Relaxed structures: amorphous As39Sb17In13S31

A learned potential made each cell by melting and quenching, and DFT then relaxed it at 0 K.

A cell of the glass, with its volume free (As38In13S30Sb17), relaxed in r2SCAN+rVV10:
98
Lattice="13.6457 0 0 0 13.6457 0 0 0 13.6457" pbc="T T T"
S 8.951 7.079 0.082
S 5.252 6.571 0.428
S 6.695 10.2 0.446
S 12.431 13.598 0.388
S 4.382 2.953 0.53
S 10.667 10.727 0.574
As 7.806 3.303 0.794
As 4.162 13.148 0.948
In 1.337 12.924 0.952
In 1.834 3.367 1.164
S 12.883 3.44 1.327
Sb 12.264 6.628 1.297
As 0.363 8.643 1.333
In 2.897 7.212 1.576
As 9.758 4.371 1.929
Sb 10.484 8.777 2.135
As 4.119 10.915 2.115
Sb 5.724 4.14 2.225
As 7.942 1.263 2.299
In 12.628 1.259 2.573
S 1.62 1.225 2.69
As 12.769 10.221 2.774
S 2.369 5.022 3.047
In 7.597 9.605 2.967
As 10.024 2.253 3.222
S 2.096 11.339 3.164
As 4.902 8.265 3.311
Sb 4.442 0.3 3.564
S 9.198 11.61 3.633
S 5.672 11.667 3.649
As 6.332 2.067 4
As 9.325 5.582 4.042
As 12.747 6.181 4.005
S 12.317 13.016 4.235
In 6.836 6.612 4.267
S 0.955 7.494 4.369
Sb 3.17 3.552 4.9
As 11.351 7.992 5.031
As 13.451 9.346 5.037
As 13.146 2.626 5.313
As 4.203 9.258 5.426
Sb 9.13 3.317 5.509
In 2.828 11.702 5.71
As 8.852 11.607 5.79
S 7.868 8.419 5.883
Sb 0.064 0.028 6.079
As 0.971 4.377 6.216
Sb 5.07 5.227 6.3
As 9.564 0.265 6.383
S 11.435 3.206 6.659
As 11.069 10.841 6.651
Sb 6.383 9.981 7.004
Sb 5.033 13.279 7.079
Sb 3.396 7.449 7.181
As 3.583 1.86 7.276
Sb 10.23 6.99 7.257
As 11.535 13.062 7.624
As 0.451 7.088 8.191
S 1.994 10.414 8.249
S 8.387 0.182 8.295
As 4.545 3.756 8.475
As 1.141 3.794 8.577
S 5.194 8.448 8.657
S 12.057 6.386 8.94
Sb 10.526 9.438 8.886
As 1.857 1.438 8.974
As 0.203 9.411 9.179
In 12.194 3.633 9.297
S 8.089 9.768 9.388
As 4.035 12.946 9.502
S 9.655 3.937 9.556
Sb 6.761 2.735 9.753
In 3.924 10.326 9.999
In 10.212 0.198 10.116
Sb 7.706 7.31 10.14
S 3.515 6.359 10.243
S 12.496 1.256 10.295
As 1.338 5.977 10.326
As 5.043 0.924 11.039
As 3.021 2.423 11.025
S 10.988 11.588 10.951
S 6.545 4.531 11.389
As 0.991 8.372 11.357
As 9.934 4.598 11.713
As 9.978 7.128 11.695
S 12.226 4.497 11.79
S 8.871 1.25 11.936
As 2.903 9.541 12.311
As 9.417 10.712 12.295
In 4.182 4.981 12.375
As 1.162 11.351 12.385
S 1.671 1.627 12.647
In 12.731 2.113 12.702
Sb 5.757 12.176 12.704
In 6.816 8.05 12.767
As 13.079 9.617 12.885
S 1.865 5.556 13.358
Sb 8.417 13.016 13.405

A cell of the glass, with its volume free (As40In13S32Sb17), relaxed in r2SCAN+rVV10:
102
Lattice="13.7711 0 0 0 13.7711 0 0 0 13.7711" pbc="T T T"
S 10.121 9.954 0.046
S 7.96 13.313 0.036
S 7.366 8.505 0.053
As 4.662 11.24 0.228
Sb 8.882 5.611 0.503
S 12.672 2.462 0.592
S 5.021 1.521 0.673
As 1.532 9.189 0.767
S 9.552 3.229 0.928
In 7.415 1.777 1.228
As 13.749 5.878 1.261
S 6.7 5.039 1.377
In 3.714 3.528 1.52
Sb 6.908 10.583 1.568
As 3.467 6.218 1.66
As 13.163 8.277 1.788
Sb 3.835 13.031 2.06
As 13.022 13.353 2.12
S 1.658 2.244 2.244
As 10.663 0.318 2.391
As 10.352 6.769 2.505
As 2.735 8.889 2.985
S 5.769 9.077 3.08
As 1.537 5.752 3.245
As 12.507 11.237 3.388
As 11.833 3.833 3.538
S 5.904 12.842 3.498
S 7.804 2.003 3.699
S 2.67 11.088 3.669
Sb 9.116 8.777 3.759
As 10.158 12.043 3.779
In 6.981 4.458 3.864
As 0.643 7.956 3.935
S 4.556 3.447 4.065
As 9.821 5.142 4.225
As 13.364 0.711 4.364
As 11.111 1.66 4.455
Sb 1.741 2.454 4.679
In 5.015 10.72 4.862
In 5.565 1.242 4.982
As 11.478 8.733 5.064
S 6.029 6.373 5.178
S 3.02 0.422 5.315
As 13.242 12.33 5.546
As 13.001 4.582 5.629
Sb 7.894 7.578 6.137
As 10.854 12.661 6.129
Sb 11.073 6.379 6.336
S 3.711 8.594 6.338
S 7.009 9.831 6.554
As 1.614 9.449 6.731
As 8.599 2.201 6.914
S 11.883 3.091 6.921
S 5.044 12.226 6.976
Sb 2.775 5.874 7.182
Sb 10.606 10.183 7.178
As 6.315 1.528 7.579
As 5.67 3.935 7.639
As 8.077 4.567 7.591
As 0.559 7.367 7.724
In 2.769 13.188 7.726
S 0.346 0.326 7.924
S 2.012 3.483 8.109
S 12.838 10.495 8.217
In 4.937 10.05 8.266
S 2.305 10.68 8.586
In 13.463 2.913 8.819
Sb 8.044 12.309 8.929
As 10.008 1.885 8.964
S 12.445 5.203 9.567
As 3.483 6.057 9.761
As 8.78 3.861 9.883
As 5.161 7.817 9.88
Sb 13.12 13.028 9.878
S 3.555 0.17 10.015
As 5.229 4.225 10.03
As 0.987 7.97 10.074
In 3.22 2.595 10.3
Sb 12.287 9.057 10.27
S 9.985 11.464 10.257
As 8.514 0.664 10.437
S 8.963 7.632 10.531
As 6.418 11.047 10.627
As 7.053 6.414 10.822
S 13.214 1.614 10.975
As 7.113 2.552 11.077
As 0.121 5.904 11.238
In 10.533 5.383 11.349
Sb 1.721 11.957 11.288
S 4.416 8.861 11.735
In 8.616 9.842 11.78
As 13.583 10.216 12.264
In 10.15 13.426 12.305
Sb 5.801 13.064 12.369
S 12.239 6.915 12.473
S 2.512 3.49 12.558
Sb 10.944 2.549 12.68
In 0.92 1.735 13.147
Sb 5.484 7.076 13.151
S 1.643 13.168 13.441
As 1.843 6.84 13.656
Sb 11.885 11.614 13.712

A cell of the glass, with its volume free (As38In13S30Sb17), relaxed in r2SCAN+rVV10:
98
Lattice="13.5809 0 0 0 13.5809 0 0 0 13.5809" pbc="T T T"
As 2.53 2.499 0.021
As 6.28 3.768 0.003
As 1.36 6.723 0.11
In 0.029 3.361 0.231
S 10.012 4.562 0.224
As 3.511 5.476 0.3
As 12.114 8.294 0.429
As 4.975 7.381 0.72
Sb 7.465 5.985 0.937
Sb 3.176 10.773 1.213
In 9.889 9.759 1.349
Sb 0.39 11.284 1.366
S 12.414 1.482 1.48
S 7.24 10.475 1.704
S 10.689 12.146 2.099
S 8.819 2.092 2.172
In 8.079 13.031 2.237
S 13.137 4.806 2.288
As 1.637 7.421 2.427
S 5.565 0.277 2.474
As 2.591 2.301 2.5
As 13.228 8.987 2.537
Sb 5.205 2.699 2.59
As 3.794 8.605 2.585
In 11.106 3.3 2.88
As 11.03 6.855 3.284
In 1.985 4.781 3.379
S 9.553 5.227 3.592
In 3.538 12.672 3.596
As 0.503 12.854 3.742
S 9.817 8.724 3.777
As 11.514 13.07 4.034
S 4.409 5.717 4.102
Sb 7.207 10.115 4.176
S 8.192 12.275 4.705
As 5.562 3.997 4.975
S 4.853 10.811 5.017
S 11.795 2.568 5.179
In 0.627 1.572 5.319
S 12.143 6.799 5.327
As 0.598 10.908 5.279
S 3.312 0.737 5.686
S 1.651 3.958 5.837
As 11.746 11.325 5.79
S 6.977 6.999 6.145
S 2.041 7.837 6.17
As 8.46 1.678 6.265
As 8.538 4.099 6.421
In 4.518 7.21 6.434
In 11.161 4.678 6.527
In 10.723 8.512 6.638
Sb 3.803 3.187 6.873
As 8.373 9.734 7.288
In 5.829 11.101 7.382
As 1.316 11.656 7.57
S 0.012 1.131 7.746
Sb 3.546 13.042 7.789
In 1.565 6.098 7.937
As 6.678 1.824 8.047
As 9.953 0.799 8.095
S 3.967 5.403 8.217
Sb 12.286 12.628 8.194
In 2.257 9.356 8.276
S 12.472 9.416 8.298
S 12.911 5.275 8.419
S 9.864 6.672 8.375
S 4.759 9.037 8.396
Sb 7.541 7.504 8.496
As 7.442 4.181 8.635
As 10.812 2.976 8.842
As 9.526 10.994 9.044
As 8.107 0.697 9.745
Sb 2.79 1.552 9.705
As 7.35 11.965 9.692
Sb 13.218 3.149 10.035
S 1.507 7.774 10.03
As 9.064 3.458 10.426
Sb 12.03 8.238 10.419
S 3.395 11.548 10.682
As 9.503 9.275 10.772
S 4.86 1.305 11.017
Sb 1.194 12.97 10.988
As 6.027 4.633 11.286
S 12.553 1.006 11.491
Sb 9.996 5.697 11.49
As 3.876 5.916 11.46
S 12.876 4.748 11.862
As 7.414 6.586 11.879
As 4.728 8.216 11.974
Sb 2.087 9.004 12.433
As 12.862 10.017 12.359
As 9.959 11.011 12.434
As 7.542 11.498 12.367
Sb 4.508 12.86 12.471
Sb 10.906 0.6 13.27
S 7.656 13.539 13.253
As 2.072 0.067 13.422
As 8.88 2.6 13.486

A cell of the glass, with its volume free (As40In13S32Sb17), relaxed in r2SCAN+rVV10:
102
Lattice="13.8366 0 0 0 13.8366 0 0 0 13.8366" pbc="T T T"
As 13.16 4.999 0.003
As 9.134 0.62 0.134
As 2.214 7.27 0.177
As 1.814 1.176 0.295
As 13.555 7.511 0.403
As 4.238 0.484 0.556
As 1.657 4.863 0.729
As 10.245 5.716 0.811
As 4.323 11.814 0.799
As 1.877 11.925 0.996
As 8.156 2.434 1.532
Sb 10.088 12.292 1.543
As 10.412 3.434 1.649
S 7.666 11.099 1.598
S 12.725 13.236 1.807
S 1.234 9.955 1.853
S 5.152 4.171 2.62
As 13.092 1.415 2.704
As 9.029 6.582 2.774
In 7.865 8.972 2.816
S 5.911 0.291 2.887
Sb 1.923 1.567 2.974
As 1.175 4.395 3.026
S 5.58 7.893 3.109
S 2.164 12.802 3.149
S 11.591 9.96 3.16
In 13.802 11.499 3.494
S 9.586 13.221 3.801
In 6.855 5.487 3.926
In 7.136 12.286 3.997
Sb 3.498 5.024 4.232
S 4.745 11.134 4.313
Sb 12.52 8.116 4.483
S 8.053 3.232 4.6
In 5.839 1.967 4.652
As 11.317 4.307 4.787
As 10.33 6.594 4.827
As 12.109 0.992 4.956
As 2.263 8.367 4.966
S 8.253 10.074 5.09
Sb 4.952 8.87 5.303
In 10.589 11.314 5.289
S 12.803 12.734 5.58
S 1.495 10.356 5.749
S 3.986 3.184 5.823
As 0.096 2.198 6.216
S 6.449 6.411 6.238
S 6.64 13.81 6.254
S 11.683 9.235 6.535
Sb 9.43 3.837 6.643
As 13.014 4.591 6.591
In 4.665 12.185 6.602
As 2.121 6.712 6.862
S 9.987 1.496 7.109
S 2.617 13.446 7.15
In 7.921 9.669 7.718
S 9.493 11.715 7.729
In 0.007 9.858 7.766
Sb 6.629 4.541 7.929
As 9.282 7.394 8.158
S 13.7 1.341 8.283
In 8.149 0.161 8.386
S 11.768 4.466 8.434
As 4.02 7.311 8.367
Sb 3.832 1.224 8.524
As 5.534 10.523 8.538
Sb 1.843 3.345 8.739
As 0.568 7.446 8.661
As 4.191 4.982 9.15
In 11.405 1.967 9.222
S 12.934 11.788 9.161
S 10.907 8.377 9.525
S 6.185 12.538 9.485
S 7.036 2.124 9.581
As 8.044 5.972 9.772
As 2.457 8.264 10.05
In 10.514 11.287 10.119
S 9.925 0.068 10.359
Sb 3.085 11.52 10.526
As 3.012 0.35 10.932
Sb 6.171 7.556 10.911
S 8.368 10.148 10.997
Sb 13.407 5.393 11.216
Sb 0.911 2.756 11.4
S 10.796 3.265 11.454
As 4.683 5.398 11.511
As 10.912 7.288 11.509
Sb 13.496 12.497 11.535
In 8.472 2.087 11.587
As 2.338 6.4 11.667
As 13.16 8.272 11.935
Sb 6.654 12.516 11.959
As 5.051 0.893 12.119
S 1.321 10.798 12.117
As 4.758 10.757 12.465
S 11.58 11.359 12.483
As 8.536 5.428 12.924
Sb 9.336 9.056 12.943
As 2.905 3.195 13.181
As 7.078 3.523 13.427
As 7.201 7.435 13.397
Sb 11.527 1.98 13.523

A cell of the glass, with its volume free (As38In13S30Sb17), relaxed in r2SCAN+rVV10:
98
Lattice="13.713 0 0 0 13.713 0 0 0 13.713" pbc="T T T"
In 3.47 9.965 0.132
S 0.888 4.925 0.22
As 2.702 6.335 0.357
Sb 10.817 8.292 0.425
Sb 7.274 10.5 0.41
Sb 10.873 0.382 0.502
As 0.155 11.327 0.841
Sb 3.602 1.752 1.029
S 11.218 6.021 1.415
S 5.971 1.066 1.544
As 13.699 0.004 1.591
As 8.366 8.353 1.561
As 6.141 6.194 2.012
S 7.923 4.829 2.126
S 5.28 10.687 2.054
S 8.616 12.088 2.051
As 2.557 13.345 2.186
S 4.503 4.508 2.343
S 11.782 9.527 2.277
As 1.722 10.562 2.627
As 12.032 2.718 2.947
Sb 0.516 8.196 2.948
In 6.519 3.024 3.126
S 2.937 7.402 3.321
In 6.52 12.92 3.325
Sb 13.537 4.952 3.417
In 9.474 9.986 3.39
As 12.634 12.943 3.695
In 4.716 9.028 3.943
S 6.253 7.062 4.163
As 2.351 0.292 4.495
As 9.659 0.107 4.642
As 10.331 3.547 4.589
S 7.649 1.141 4.687
In 3.797 5.335 4.698
As 12.95 1.407 4.85
S 1.568 3.967 4.934
Sb 0.969 11.731 4.927
S 4.499 13.317 5.049
As 10.45 6.991 5.113
S 0.012 8.302 5.332
S 7.184 11.177 5.266
S 5.763 3.732 5.479
As 11.945 5.127 5.615
As 10.825 10.612 5.598
As 8.351 6.004 6.025
S 3.737 10.044 5.975
As 10.831 1.65 6.171
As 9.017 12.087 6.384
In 5.206 1.564 6.516
As 8.12 8.302 7.042
In 1.982 8.382 6.953
As 10.583 8.582 7.031
S 3.405 6.269 7.054
In 5.377 11.677 7.169
In 1.244 4.921 7.324
S 3.142 2.312 7.721
As 13.174 12.984 7.854
S 6.687 0.188 7.96
S 13.676 7.106 8.153
As 0.214 10.696 8.327
As 8.76 5.242 8.417
S 3.33 12.651 8.574
As 11.108 4.484 9.189
S 5.888 6.977 9.152
S 6.64 10.69 9.196
In 1.338 0.841 9.324
Sb 4.351 3.861 9.302
As 7.237 3.539 9.394
As 8.068 7.433 9.368
As 10.456 10.739 9.376
As 11.249 13.091 9.372
S 2.849 9.091 9.474
Sb 0.311 3.829 9.794
As 2.129 11.207 9.824
In 6.349 13.02 10.308
In 5.2 9.026 10.377
As 12.656 10.116 10.369
Sb 10.195 2.248 10.481
Sb 0.332 6.723 10.55
Sb 11.19 6.478 10.957
As 5.173 2.145 11.185
As 12.716 12.502 11.335
As 7.381 4.959 11.441
S 8.568 13.314 11.427
As 9.198 11.178 11.556
As 3.577 5.598 11.801
Sb 3.221 0.512 12.105
S 4.825 12.334 12.14
Sb 12.496 1.758 12.208
Sb 1.943 3.52 12.155
As 5.405 4.125 12.701
Sb 8.825 3.148 12.846
S 5.395 8.666 12.833
Sb 11.314 4.549 13.121
As 11.141 11.692 13.055
S 1.886 11.77 13.149
S 1.649 8.231 13.48

A cell of the glass, with its volume free (As40In13S32Sb17), relaxed in r2SCAN+rVV10:
102
Lattice="13.9081 0 0 0 13.9081 0 0 0 13.9081" pbc="T T T"
S 3.985 5.554 0.01
In 12.03 5.365 0.091
In 7.636 10.513 0.111
S 0.53 2.613 0.307
As 1.789 10.702 0.838
As 7.864 13.087 0.84
S 11.55 10.807 0.86
As 5.5 1.988 1.02
As 9.214 2.101 1.095
In 2.476 3.873 1.158
In 4.331 7.757 1.488
S 8.433 8.542 1.532
As 5.563 13.483 1.574
As 10.653 3.918 1.976
Sb 7.066 4.748 2.001
S 12.408 7.287 1.965
S 3.989 2.545 2.592
S 2.14 7.829 2.599
In 10.697 9.261 2.581
S 5.078 10.152 2.78
As 11.565 13.304 2.896
As 13.264 1.22 3.032
S 0.758 4.552 3.003
As 1.188 11.586 3.055
As 9.278 5.586 3.204
S 5.889 6.594 3.231
As 9.725 1.023 3.304
In 7.151 9.026 3.706
S 8.828 10.976 3.652
As 11.498 2.707 3.92
S 13.701 10.024 3.885
As 6.089 13.495 3.993
Sb 2.369 5.957 4.173
Sb 12.085 6.329 4.173
As 3.668 13.618 4.174
Sb 3.441 10.937 4.495
S 10.897 8.332 4.935
Sb 7.08 1.94 4.987
As 0.386 0.592 5.169
As 11.659 12.282 5.185
As 8.891 4.744 5.486
As 0.32 7.043 5.638
Sb 9.038 12.434 5.619
S 5.099 3.26 5.671
Sb 1.335 3.02 5.843
In 6.306 5.574 5.835
S 7.183 8.21 6.084
Sb 0.813 9.642 6.142
As 12.317 0.26 6.627
In 3.445 13.905 6.767
Sb 12.575 3.738 6.933
Sb 9.273 7.043 6.93
S 4.059 6.058 7.023
Sb 6.01 10.88 7.27
S 1.786 12.081 7.396
As 13.03 6.324 7.636
S 12.754 10.085 7.554
In 7.456 0.857 7.708
As 8.683 10.903 7.806
S 2.415 1.985 7.936
In 4.417 3.588 8.179
S 5.365 13.134 8.195
S 7.392 5.943 8.324
S 9.735 2.49 8.425
Sb 13.479 12.369 8.411
As 2.189 8.05 8.945
S 13.326 2.714 8.997
As 8.956 12.963 9.095
As 0.942 5.918 9.257
Sb 4.65 7.083 9.281
S 6.292 2.408 9.39
As 5.456 9.751 9.598
In 8.287 4.092 9.724
S 10.737 5.356 9.782
Sb 11.386 1.43 9.893
S 3.524 4.557 10.357
As 7.558 8.755 10.518
Sb 10.777 7.541 10.635
As 1.259 10.859 10.626
As 0.791 0.239 10.886
As 7.329 12.355 10.868
As 13.794 7.214 11.137
As 1.987 8.598 11.35
As 8.803 10.54 11.636
As 12.994 10.997 11.723
As 2.681 12.65 11.682
Sb 0.602 2.885 11.803
As 11.771 2.963 12.133
In 5.144 3.967 12.107
As 6.079 7.596 12.129
S 7.677 4.146 12.164
S 10.167 13.656 12.403
As 7.942 0.247 12.509
As 13.363 13.187 12.732
S 0.302 5.942 12.909
S 4.29 1.816 13.024
S 10.335 7.078 13.033
S 5.327 9.244 13.507
In 7.888 6.339 13.642
As 11.284 1.148 13.818
Sb 13.402 9.525 13.889
As 1.648 12.985 13.879
